Relaxed structures from a DFT study of interstitial H near the interface of Al2O3 on 4H-SiC(0001)

They can include metastable forms and reference structures, such as a clean host or a free molecule. Learned potentials proposed many of the starting structures, and made any amorphous part.

A periodic cell (Al50C75H5O81Si75, net moment 1 μB), relaxed in r2SCAN:
286
Lattice="11.0974 0 0 -0.4268 11.0892 0 0.2194 0.2714 24.2736" pbc="T T T"
C 8.165 0.787 0.116
C 10.313 3.069 0.212
C 7.303 3.738 0.205
C 4.271 4.429 0.164
C 6.474 6.649 0.213
C 0.425 8.2 0.196
C 5.574 9.62 0.171
C 0.045 0.08 0.282
C 5.163 1.508 0.305
C 3.419 7.503 0.266
C 8.663 8.907 0.251
C 2.576 10.466 0.274
C 2.201 2.327 0.364
C 1.28 5.227 0.367
C 9.447 5.972 0.414
Si 6.472 0.257 0.797
Si 8.593 2.511 0.783
Si 5.597 3.262 0.832
Si 4.73 6.181 0.753
Si 6.879 8.393 0.783
Si 8.987 10.675 0.849
Si 0.446 1.829 0.87
Si 7.718 5.443 0.891
Si 1.691 7.009 0.854
Si 3.912 9.199 0.89
Si 0.859 9.889 0.874
Si 3.479 1.062 0.971
Si 2.627 4.046 0.989
Si 10.692 4.732 1.04
Si 9.9 7.693 0.974
C 6.457 0.292 2.718
C 8.587 2.514 2.714
C 5.594 3.264 2.737
C 4.728 6.222 2.688
C 6.894 8.435 2.705
C 9.01 10.663 2.748
C 3.461 1.051 2.813
C 0.478 1.794 2.761
C 2.608 4.018 2.832
C 7.718 5.469 2.776
C 1.739 6.965 2.759
C 9.865 7.705 2.825
C 3.881 9.2 2.763
C 0.9 9.922 2.764
C 10.703 4.736 2.868
Si 5.174 7.943 3.349
Si 1.744 0.554 3.409
Si 9.857 1.299 3.386
Si 6.881 2.024 3.359
Si 3.906 2.781 3.419
Si 0.897 3.501 3.438
Si 8.977 4.229 3.416
Si 6.006 4.992 3.378
Si 3.041 5.757 3.392
Si 0.043 6.479 3.438
Si 8.147 7.2 3.398
Si 2.176 8.694 3.394
Si 10.287 9.437 3.409
Si 7.304 10.159 3.371
Si 4.332 10.906 3.405
C 1.749 0.555 5.3
C 9.859 1.301 5.29
C 6.873 2.03 5.271
C 3.9 2.77 5.294
C 0.897 3.492 5.304
C 8.984 4.242 5.294
C 6.01 4.997 5.281
C 3.05 5.748 5.275
C 0.033 6.485 5.305
C 8.145 7.211 5.294
C 5.167 7.949 5.263
C 2.181 8.698 5.279
C 10.288 9.44 5.3
C 7.3 10.162 5.274
C 4.318 10.906 5.295
Si 6.45 0.306 5.91
Si 3.461 1.05 5.92
Si 0.47 1.781 5.929
Si 8.571 2.525 5.922
Si 5.602 3.271 5.915
Si 2.61 4.014 5.893
Si 10.706 4.742 5.897
Si 7.718 5.485 5.919
Si 4.742 6.231 5.915
Si 1.755 6.967 5.897
Si 9.853 7.713 5.921
Si 6.867 8.443 5.914
Si 3.888 9.179 5.915
Si 0.901 9.917 5.925
Si 9.002 10.665 5.916
C 6.441 0.306 7.798
C 3.459 1.05 7.809
C 0.476 1.789 7.822
C 8.567 2.526 7.817
C 5.606 3.278 7.809
C 2.651 3.972 7.793
C 10.654 4.729 7.793
Si 1.321 5.24 7.8
C 7.724 5.496 7.808
C 4.735 6.23 7.814
C 1.767 7.019 7.795
C 9.86 7.711 7.806
C 6.864 8.445 7.805
C 3.886 9.183 7.816
C 0.902 9.914 7.814
C 9.002 10.667 7.804
Si 8.136 0.798 8.439
Si 5.171 1.549 8.427
Si 10.277 3.009 8.444
Si 8.571 8.939 8.44
Si 10.719 11.142 8.437
Si 2.19 2.281 8.454
Si 7.307 3.785 8.46
Si 4.323 4.503 8.45
Si 9.427 5.995 8.453
Si 6.447 6.72 8.454
Si 3.461 7.462 8.46
Si 0.466 8.19 8.458
Si 5.592 9.674 8.457
Si 2.605 10.419 8.451
H 1.353 5.147 9.588
C 8.118 0.793 10.339
C 5.172 1.561 10.302
C 10.269 3.001 10.332
C 9.448 6.006 10.329
C 6.45 6.721 10.34
C 8.566 8.945 10.32
C 10.723 11.126 10.324
C 2.196 2.291 10.372
C 7.314 3.807 10.383
C 4.314 4.497 10.356
C 3.444 7.453 10.364
C 0.477 8.169 10.357
C 5.581 9.673 10.367
C 2.604 10.43 10.36
C 1.315 5.204 10.677
Si 0.471 1.77 10.914
Si 8.55 2.513 10.911
Si 5.616 3.273 10.939
Si 8.993 10.662 10.914
Si 6.406 0.311 10.983
Si 3.487 1.066 10.967
Si 2.645 3.982 11.037
Si 10.638 4.727 11.021
Si 7.762 5.561 11.045
Si 4.754 6.232 10.959
Si 1.752 6.965 11.039
Si 9.848 7.73 10.97
Si 6.864 8.439 11.003
Si 3.877 9.18 10.965
Si 0.902 9.893 10.965
H 0.501 1.723 12.389
H 4.721 6.206 12.452
O 9.074 10.731 12.549
O 6.201 0.388 12.623
O 3.636 1.146 12.645
O 8.435 2.44 12.578
O 5.606 3.187 12.614
O 10.473 4.665 12.592
O 9.739 7.898 12.625
O 6.897 8.33 12.604
O 3.775 9.278 12.618
O 0.888 9.698 12.613
O 2.809 3.987 12.706
O 7.924 5.757 12.669
O 1.844 6.938 12.694
Al 4.268 10.84 13.491
Al 4.026 2.886 13.6
Al 8.084 7.436 13.56
Al 6.899 2.318 13.742
Al 9.334 4.033 13.734
Al 2.018 8.506 13.713
Al 10.17 9.42 13.704
Al 9.573 1.017 13.769
Al 2.596 5.423 13.995
O 10.338 2.583 14.162
O 10.49 11.104 14.422
O 7.969 1.01 14.617
O 5.137 1.906 14.647
O 7.715 3.745 14.613
O 8.689 8.912 14.625
O 2.721 10.14 14.614
O 3.966 4.389 14.777
O 2.913 7.083 14.769
O 0.475 8.75 14.792
O 2.049 1.688 14.888
Al 1.104 11.062 14.878
O 1.276 4.558 14.979
Al 0.719 2.807 15.075
O 9.758 5.176 15.101
O 5.172 10.432 15.135
O 7.629 6.814 15.251
Al 7.927 5.127 15.752
Al 6.691 11.166 15.789
Al 0.14 5.492 15.998
Al 3.84 9.607 16.074
Al 8.15 8.379 16.23
Al 4.745 1.384 16.274
Al 4.457 4.409 16.46
Al 2.852 7.168 16.522
O 10.971 2.399 16.648
O 0.983 6.889 16.646
Al 0.378 8.617 16.62
O 0.597 10.684 16.622
O 6.246 4.39 16.781
O 4.541 8.003 16.845
O 6.407 1.377 16.902
O 2.321 8.887 16.865
O 7.372 10.009 16.913
O 3.487 11.116 17.03
O 4.065 2.783 17.159
O 9.707 8.461 17.156
O 8.872 5.057 17.346
O 3.262 5.539 17.298
Al 0.241 0.948 17.57
Al 6.859 2.942 17.703
O 0.343 4.71 17.655
O 7.293 7.444 17.726
Al 10.035 3.575 17.76
Al 1.931 10.454 17.857
O 8.537 2.612 18.084
Al 5.633 7.779 18.224
O 1.856 1.113 18.374
Al 1.875 5.179 18.429
Al 8.639 6.475 18.374
O 9.667 11.222 18.55
Al 3.283 2.128 18.6
O 0.582 9.067 18.617
Al 7.121 10.312 18.692
O 5.544 9.483 18.898
Al 9.901 9.075 18.982
O 10.631 2.617 19.239
O 2.381 3.568 19.217
Al 9.153 1.459 19.402
O 6.166 3.455 19.361
O 9.824 7.238 19.425
O 2.685 10.02 19.364
O 4.606 1.188 19.478
O 5.357 6.455 19.521
O 7.37 0.813 19.556
O 8.187 9.298 19.614
O 1.69 6.45 19.689
Al 4.306 10.47 19.676
O 8.128 5.512 19.781
Al 1.784 8.424 19.83
Al 6.47 5.112 19.948
Al 1.009 2.844 20.116
Al 5.925 2.042 20.457
O 3.394 8.143 20.587
Al 9.433 6.287 20.929
O 10.209 9.698 20.944
O 1.518 1.368 21.033
Al 4.422 6.897 21.066
O 9.618 1.16 21.2
O 0.671 4.19 21.181
Al 1.501 5.82 21.431
Al 8.517 9.186 21.409
O 4.517 10.336 21.438
Al 11.156 0.262 21.479
O 1.37 9.082 21.515
O 4.425 2.559 21.598
O 3.417 5.475 21.598
O 11.019 6.847 21.738
O 8.284 7.398 21.715
O 7.207 2.338 21.791
O 6.438 5.144 21.785
O 5.732 7.885 21.847
O 9.247 4.69 22.014
Al 3.027 9.338 22.032
O 7.27 10.363 21.963
Al 2.985 1.443 22.118
Al 8.262 0.943 22.38
Al 7.655 3.957 22.517
Al -0.007 8.528 22.523
Al 5.757 9.602 22.483
Al 3.939 4.067 22.608
Al 6.882 6.786 22.564
Al 10.84 4.201 22.729
O 2.749 10.962 23.023
O 0.386 0.349 23.132
O 3.518 8.037 23.108
O 9.364 9.157 23.111
O 2.599 2.822 23.162
O 1.225 5.254 23.213
H 5.359 1.77 23.485
H 9.718 6.292 23.6

A periodic cell (Al50C75H5O81Si75, net moment 1 μB), relaxed in r2SCAN:
286
Lattice="11.0974 0 0 -0.4268 11.0892 0 0.2194 0.2714 24.2736" pbc="T T T"
C 8.165 0.785 0.119
C 10.313 3.066 0.221
C 7.301 3.734 0.211
C 4.267 4.425 0.173
C 6.471 6.643 0.221
C 0.425 8.194 0.205
C 5.572 9.616 0.174
C 0.045 0.079 0.291
C 5.161 1.504 0.31
C 3.416 7.499 0.273
C 8.665 8.902 0.257
C 2.575 10.463 0.281
C 2.2 2.323 0.376
C 1.278 5.222 0.374
C 9.446 5.966 0.425
Si 6.472 0.253 0.8
Si 8.593 2.509 0.79
Si 5.594 3.257 0.839
Si 4.725 6.176 0.762
Si 6.878 8.388 0.786
Si 0.445 1.828 0.885
Si 7.717 5.436 0.9
Si 1.69 7.002 0.865
Si 3.91 9.194 0.896
Si 0.86 9.884 0.881
Si 8.987 10.671 0.852
Si 3.478 1.059 0.98
Si 2.624 4.041 1.002
Si 9.901 7.686 0.985
Si 10.691 4.727 1.051
C 6.457 0.286 2.72
C 8.588 2.511 2.724
C 5.59 3.256 2.746
C 4.721 6.213 2.702
C 6.893 8.428 2.707
C 3.461 1.047 2.824
C 0.48 1.794 2.78
C 2.604 4.013 2.848
C 7.719 5.46 2.787
C 1.737 6.955 2.773
C 9.869 7.695 2.839
C 3.878 9.191 2.77
C 0.903 9.914 2.772
C 9.011 10.658 2.751
C 10.705 4.73 2.882
Si 1.744 0.547 3.417
Si 9.857 1.294 3.394
Si 6.881 2.017 3.364
Si 3.901 2.778 3.434
Si 8.984 4.224 3.434
Si 6.003 4.984 3.383
Si 3.033 5.748 3.415
Si 8.146 7.194 3.402
Si 5.173 7.935 3.354
Si 2.175 8.679 3.408
Si 10.288 9.432 3.412
Si 7.305 10.151 3.373
Si 4.333 10.898 3.408
Si 0.897 3.502 3.466
Si 0.047 6.466 3.462
C 1.751 0.546 5.306
C 9.861 1.296 5.295
C 6.876 2.021 5.276
C 3.892 2.767 5.317
C 0.898 3.504 5.344
C 8.995 4.239 5.322
C 6.004 4.986 5.28
C 3.031 5.731 5.309
C 0.044 6.462 5.34
C 8.145 7.203 5.292
C 5.166 7.937 5.266
C 2.179 8.675 5.302
C 10.29 9.436 5.296
C 7.301 10.153 5.274
C 4.32 10.893 5.295
Si 6.453 0.295 5.912
Si 3.465 1.034 5.923
Si 0.472 1.774 5.944
Si 8.575 2.516 5.934
Si 5.605 3.26 5.919
Si 2.611 4.002 5.944
Si 7.709 5.48 5.915
Si 4.738 6.22 5.923
Si 1.752 6.952 5.949
Si 9.854 7.711 5.917
Si 6.867 8.433 5.915
Si 3.89 9.166 5.92
Si 0.902 9.907 5.929
Si 9.003 10.659 5.915
Si 10.705 4.735 5.964
C 6.446 0.291 7.799
C 3.47 1.03 7.801
C 0.48 1.771 7.828
C 8.577 2.521 7.829
C 5.612 3.264 7.807
C 2.61 3.993 7.83
C 7.71 5.489 7.789
C 4.735 6.218 7.814
C 1.748 6.938 7.835
C 9.852 7.723 7.785
C 6.861 8.435 7.805
C 3.884 9.164 7.816
C 0.907 9.894 7.812
C 9.001 10.664 7.799
C 10.697 4.741 7.863
Si 8.138 0.792 8.444
Si 5.179 1.533 8.425
Si 2.202 2.257 8.444
Si 4.327 4.487 8.444
Si 9.399 6.017 8.414
Si 8.565 8.944 8.435
Si 10.722 11.12 8.434
Si 10.29 2.998 8.471
Si 7.314 3.781 8.457
Si 1.318 5.21 8.48
Si 6.44 6.71 8.456
Si 3.452 7.441 8.46
Si 0.462 8.167 8.451
Si 5.588 9.659 8.459
Si 2.609 10.402 8.45
C 8.115 0.793 10.342
C 5.191 1.544 10.3
C 2.236 2.237 10.342
C 4.357 4.472 10.338
C 9.295 6.16 10.257
C 6.428 6.714 10.346
C 8.541 8.98 10.314
C 10.735 11.064 10.307
C 10.293 2.885 10.356
C 7.341 3.805 10.376
C 1.384 5.176 10.377
C 3.433 7.431 10.36
C 0.466 8.134 10.35
C 5.571 9.655 10.366
C 2.61 10.404 10.358
H 10.08 5.506 10.584
Si 0.534 1.673 10.934
Si 8.557 2.505 10.916
Si 5.644 3.258 10.926
Si 8.992 10.674 10.909
Si 6.409 0.288 10.985
Si 3.511 1.041 10.961
Si 2.673 3.957 10.962
Si 7.736 5.561 11.05
Si 4.742 6.213 10.952
Si 1.734 6.896 10.985
Si 9.816 7.787 10.961
Si 6.854 8.432 11
Si 3.869 9.15 10.962
Si 0.909 9.849 10.95
Si 0.127 4.162 11.317
H 0.579 1.533 12.404
H 4.711 6.187 12.445
O 10.47 4.811 12.543
O 9.076 10.756 12.546
O 6.189 0.334 12.618
O 3.651 1.143 12.642
O 8.421 2.462 12.578
O 5.631 3.189 12.601
O 2.856 4.028 12.644
O 9.722 7.923 12.618
O 6.894 8.3 12.6
O 3.751 9.243 12.618
O 0.887 9.667 12.599
O 7.962 5.71 12.683
O 1.83 6.856 12.65
Al 4.253 10.815 13.475
Al 4.046 2.915 13.574
Al 8.095 7.444 13.564
Al 9.574 1.065 13.749
Al 9.306 4.137 13.681
Al 2.004 8.49 13.682
Al 10.16 9.447 13.7
Al 6.907 2.365 13.767
Al 2.593 5.444 13.939
O 10.347 2.656 14.081
O 10.488 11.139 14.414
O 7.975 1.04 14.617
O 7.725 3.778 14.62
O 8.684 8.93 14.625
O 2.714 10.152 14.603
O 5.159 1.965 14.651
O 2.89 7.107 14.738
O 3.959 4.414 14.751
O 0.462 8.762 14.782
O 2.042 1.707 14.88
O 1.272 4.577 14.937
Al 1.103 11.081 14.876
Al 0.709 2.827 15.04
O 9.754 5.235 15.074
O 5.156 10.468 15.137
O 7.616 6.833 15.248
Al 7.924 5.152 15.758
Al 6.692 11.186 15.781
Al 0.145 5.509 15.969
Al 3.825 9.627 16.069
Al 8.142 8.394 16.229
Al 4.747 1.393 16.256
Al 4.452 4.418 16.437
Al 2.845 7.181 16.497
O 10.942 2.404 16.607
O 0.981 6.902 16.635
Al 0.371 8.629 16.609
O 0.588 10.697 16.617
O 6.242 4.405 16.777
O 4.534 8.016 16.829
O 6.406 1.388 16.901
O 2.313 8.9 16.856
O 7.364 10.021 16.907
O 3.473 11.136 17.025
O 4.064 2.794 17.145
O 9.7 8.467 17.156
O 8.881 5.076 17.336
O 3.257 5.552 17.276
Al 0.229 0.968 17.558
O 0.351 4.709 17.623
Al 6.85 2.955 17.702
Al 10.035 3.585 17.74
O 7.287 7.453 17.724
Al 1.919 10.464 17.856
O 8.531 2.634 18.087
Al 5.624 7.787 18.214
O 1.845 1.127 18.369
Al 1.875 5.186 18.413
Al 8.642 6.491 18.371
O 9.657 11.23 18.537
Al 3.282 2.134 18.583
O 0.577 9.078 18.615
Al 7.116 10.32 18.688
O 5.537 9.491 18.893
Al 9.896 9.09 18.981
O 10.642 2.616 19.212
O 2.381 3.576 19.206
Al 9.15 1.468 19.396
O 6.16 3.465 19.362
O 9.822 7.251 19.43
O 2.682 10.023 19.359
O 4.601 1.196 19.476
O 5.353 6.464 19.519
O 7.368 0.821 19.554
O 8.181 9.306 19.613
O 1.685 6.448 19.683
Al 4.3 10.477 19.675
O 8.129 5.52 19.775
Al 1.777 8.43 19.829
Al 6.469 5.122 19.947
Al 1.014 2.843 20.105
Al 5.918 2.051 20.457
O 3.384 8.143 20.592
Al 9.43 6.291 20.93
O 10.203 9.712 20.942
O 1.517 1.37 21.034
Al 4.418 6.899 21.065
O 9.618 1.175 21.197
O 0.67 4.183 21.181
Al 1.499 5.815 21.428
Al 8.517 9.19 21.408
O 4.512 10.336 21.438
Al 11.154 0.27 21.486
O 1.363 9.086 21.519
O 4.419 2.56 21.603
O 3.415 5.475 21.6
O 11.019 6.845 21.74
O 8.279 7.401 21.718
O 7.202 2.342 21.793
O 6.44 5.149 21.785
O 5.725 7.886 21.854
O 9.246 4.69 22.017
Al 3.022 9.336 22.037
O 7.27 10.366 21.966
Al 2.98 1.443 22.124
Al 8.261 0.949 22.379
Al 7.653 3.959 22.521
Al -0.005 8.521 22.532
Al 5.754 9.605 22.484
Al 3.931 4.067 22.615
Al 6.879 6.788 22.569
Al 10.84 4.196 22.733
O 2.748 10.961 23.029
O 0.386 0.365 23.14
O 3.508 8.034 23.115
O 9.368 9.154 23.115
O 2.595 2.818 23.173
O 1.224 5.25 23.218
H 5.354 1.767 23.49
H 9.719 6.284 23.611

A periodic cell (Al50C75H5O81Si75, charge +1), relaxed in HSE06:
286
Lattice="11.0974 0 0 -0.4268 11.0892 0 0.2194 0.2714 24.2736" pbc="T T T"
C 8.169 0.789 0.126
C 10.317 3.075 0.226
C 7.305 3.739 0.218
C 4.274 4.43 0.183
C 6.477 6.648 0.229
C 0.428 8.2 0.21
C 5.578 9.619 0.186
C 0.048 0.082 0.29
C 5.167 1.511 0.322
C 3.421 7.508 0.281
C 8.67 8.904 0.254
C 2.58 10.471 0.275
C 2.207 2.329 0.372
C 1.282 5.227 0.368
C 9.452 5.971 0.432
Si 6.476 0.257 0.805
Si 8.598 2.513 0.793
Si 5.6 3.264 0.848
Si 4.731 6.183 0.77
Si 6.886 8.393 0.794
Si 0.451 1.833 0.881
Si 7.723 5.441 0.906
Si 1.694 7.007 0.867
Si 3.912 9.203 0.904
Si 0.866 9.891 0.884
Si 8.992 10.673 0.856
Si 3.482 1.065 0.985
Si 2.627 4.048 1.002
Si 9.905 7.692 0.989
Si 10.698 4.732 1.056
C 6.462 0.291 2.726
C 8.593 2.517 2.728
C 4.73 6.219 2.711
C 6.9 8.432 2.717
C 3.466 1.053 2.83
C 0.484 1.798 2.779
C 5.597 3.266 2.756
C 7.726 5.466 2.795
C 1.742 6.961 2.777
C 9.874 7.7 2.847
C 3.883 9.199 2.779
C 0.906 9.919 2.778
C 9.015 10.661 2.757
C 2.61 4.019 2.85
C 10.711 4.736 2.889
Si 1.749 0.552 3.412
Si 9.862 1.297 3.388
Si 6.885 2.022 3.362
Si 3.906 2.784 3.431
Si 8.989 4.229 3.432
Si 6.013 4.992 3.39
Si 3.04 5.754 3.412
Si 8.153 7.198 3.406
Si 5.178 7.943 3.354
Si 2.18 8.685 3.406
Si 10.292 9.435 3.415
Si 7.309 10.157 3.373
Si 4.337 10.905 3.409
Si 0.903 3.506 3.458
Si 0.053 6.473 3.459
C 1.755 0.551 5.302
C 9.864 1.299 5.292
C 6.877 2.027 5.273
C 3.898 2.775 5.316
C 0.906 3.507 5.339
C 9.002 4.243 5.325
C 6.021 4.996 5.298
C 3.04 5.739 5.308
C 0.052 6.468 5.341
C 8.153 7.208 5.305
C 5.171 7.946 5.267
C 2.183 8.683 5.302
C 10.293 9.434 5.309
C 7.304 10.16 5.276
C 4.322 10.903 5.298
Si 6.454 0.302 5.905
Si 3.466 1.045 5.917
Si 0.477 1.777 5.925
Si 8.573 2.517 5.918
Si 5.61 3.268 5.914
Si 2.619 4.009 5.929
Si 10.715 4.739 5.939
Si 7.73 5.487 5.929
Si 4.746 6.229 5.918
Si 1.762 6.962 5.937
Si 9.86 7.706 5.925
Si 6.87 8.441 5.909
Si 3.894 9.177 5.913
Si 0.906 9.915 5.921
Si 9.005 10.664 5.908
C 6.443 0.301 7.794
C 3.464 1.047 7.802
C 0.483 1.773 7.811
C 8.567 2.521 7.812
C 5.613 3.274 7.805
C 2.619 4.003 7.818
C 10.72 4.735 7.84
C 7.75 5.497 7.838
C 4.747 6.228 7.811
C 1.759 6.951 7.826
C 9.862 7.707 7.822
C 6.864 8.443 7.8
C 3.885 9.178 7.812
C 0.909 9.908 7.807
C 9.003 10.666 7.796
Si 8.133 0.793 8.431
Si 5.174 1.544 8.417
Si 2.195 2.276 8.437
Si 10.282 2.986 8.412
Si 4.33 4.5 8.433
Si 1.343 5.224 8.445
Si 9.462 5.989 8.435
Si 6.449 6.723 8.448
Si 3.463 7.456 8.448
Si 0.481 8.186 8.437
Si 8.563 8.948 8.42
Si 5.588 9.671 8.45
Si 2.61 10.418 8.443
Si 10.721 11.13 8.422
Si 7.309 3.778 8.455
C 8.104 0.797 10.33
C 5.169 1.557 10.289
C 2.197 2.281 10.349
C 10.264 2.945 10.292
C 4.327 4.495 10.33
C 6.432 6.728 10.33
C 3.433 7.45 10.347
C 0.474 8.17 10.329
C 8.537 8.979 10.296
C 2.603 10.43 10.349
C 10.722 11.108 10.307
C 7.31 3.805 10.373
C 1.332 5.2 10.358
C 9.425 6.027 10.377
C 5.569 9.667 10.355
Si 0.486 1.734 10.89
Si 8.537 2.507 10.902
Si 5.609 3.264 10.923
Si 2.64 3.996 10.947
Si 10.769 4.593 10.909
Si 4.735 6.231 10.94
Si 9.843 7.858 10.932
Si 0.91 9.888 10.948
Si 8.984 10.688 10.904
Si 6.391 0.303 10.975
Si 3.488 1.067 10.955
Si 7.688 5.55 11.036
Si 1.738 6.928 10.972
Si 6.846 8.444 10.994
Si 3.865 9.174 10.954
H 9.757 5.978 11.455
H 0.499 1.715 12.363
H 4.719 6.203 12.43
O 10.524 4.651 12.479
O 9.074 10.749 12.533
O 6.175 0.359 12.604
O 3.631 1.158 12.629
O 8.441 2.46 12.559
O 5.604 3.192 12.591
O 2.779 4.019 12.625
O 7.959 5.759 12.64
O 1.814 6.876 12.627
O 9.733 7.925 12.581
O 6.895 8.32 12.588
O 3.754 9.264 12.602
O 0.882 9.671 12.585
Al 4.247 10.83 13.478
Al 4.013 2.895 13.565
Al 8.081 7.457 13.557
Al 9.363 4.045 13.681
Al 2.004 8.486 13.682
Al 10.181 9.435 13.698
Al 9.574 1.027 13.762
Al 6.897 2.352 13.752
Al 2.562 5.413 13.948
O 10.355 2.596 14.119
O 10.497 11.113 14.4
O 7.963 1.026 14.596
O 5.143 1.944 14.632
O 7.741 3.77 14.573
O 8.701 8.909 14.606
O 2.715 10.14 14.589
O 3.934 4.383 14.731
O 2.877 7.078 14.718
O 0.472 8.758 14.771
O 2.045 1.685 14.872
O 1.26 4.548 14.946
Al 1.106 11.062 14.89
O 9.775 5.2 15.028
Al 0.718 2.798 15.069
O 5.151 10.465 15.129
O 7.636 6.822 15.228
Al 7.957 5.138 15.718
Al 6.685 11.182 15.778
Al 0.136 5.484 15.981
Al 3.824 9.615 16.065
Al 4.747 1.379 16.249
Al 8.156 8.387 16.223
Al 4.449 4.391 16.421
Al 2.84 7.162 16.481
O 10.96 2.386 16.63
O 0.974 6.887 16.613
Al 0.378 8.616 16.606
O 0.587 10.687 16.621
O 6.241 4.373 16.75
O 4.527 8.008 16.822
O 2.306 8.883 16.833
O 6.409 1.386 16.885
O 7.37 10.014 16.89
O 3.472 11.122 17.014
O 4.059 2.774 17.139
O 9.71 8.461 17.146
O 8.909 5.08 17.301
O 3.255 5.533 17.257
Al 0.239 0.955 17.587
O 0.358 4.697 17.629
Al 6.854 2.947 17.702
O 7.293 7.447 17.703
Al 10.047 3.569 17.754
Al 1.924 10.441 17.855
O 8.538 2.638 18.095
Al 5.631 7.783 18.201
O 1.857 1.095 18.384
Al 1.887 5.165 18.415
Al 8.645 6.482 18.357
O 9.658 11.219 18.542
Al 3.286 2.112 18.585
O 0.585 9.065 18.618
Al 7.131 10.312 18.68
O 5.551 9.483 18.884
Al 9.901 9.075 18.98
O 10.654 2.596 19.219
O 2.381 3.553 19.205
O 2.709 9.98 19.336
Al 9.152 1.455 19.401
O 6.163 3.463 19.36
O 9.821 7.242 19.419
O 7.378 0.812 19.54
O 4.607 1.183 19.481
O 5.364 6.462 19.513
O 8.193 9.301 19.612
O 1.698 6.43 19.679
Al 4.313 10.462 19.678
O 8.137 5.51 19.757
Al 1.783 8.419 19.84
Al 6.479 5.12 19.947
Al 1.018 2.835 20.123
Al 5.915 2.055 20.46
O 3.373 8.12 20.623
Al 9.431 6.293 20.923
O 10.206 9.698 20.962
O 1.52 1.366 21.054
Al 4.429 6.887 21.061
O 9.618 1.159 21.201
O 0.677 4.178 21.195
Al 1.507 5.81 21.427
Al 8.515 9.187 21.412
O 4.507 10.32 21.442
Al 11.154 0.261 21.5
O 1.367 9.096 21.522
O 4.42 2.553 21.611
O 3.424 5.468 21.608
O 11.026 6.844 21.732
O 8.28 7.398 21.71
O 7.205 2.34 21.791
O 6.45 5.147 21.782
O 5.726 7.872 21.86
O 9.247 4.698 22.017
Al 3.025 9.325 22.05
O 7.265 10.358 21.97
Al 2.987 1.44 22.137
Al 8.258 0.941 22.381
Al 7.659 3.958 22.522
Al -0.01 8.527 22.528
Al 5.749 9.592 22.493
Al 3.941 4.064 22.623
Al 6.887 6.784 22.573
Al 10.839 4.218 22.74
O 3.53 8.055 23.146
O 9.355 9.139 23.131
O 2.759 10.96 23.05
O 0.379 0.34 23.152
O 2.612 2.813 23.192
O 1.225 5.262 23.229
H 5.362 1.781 23.502
H 9.722 6.288 23.618
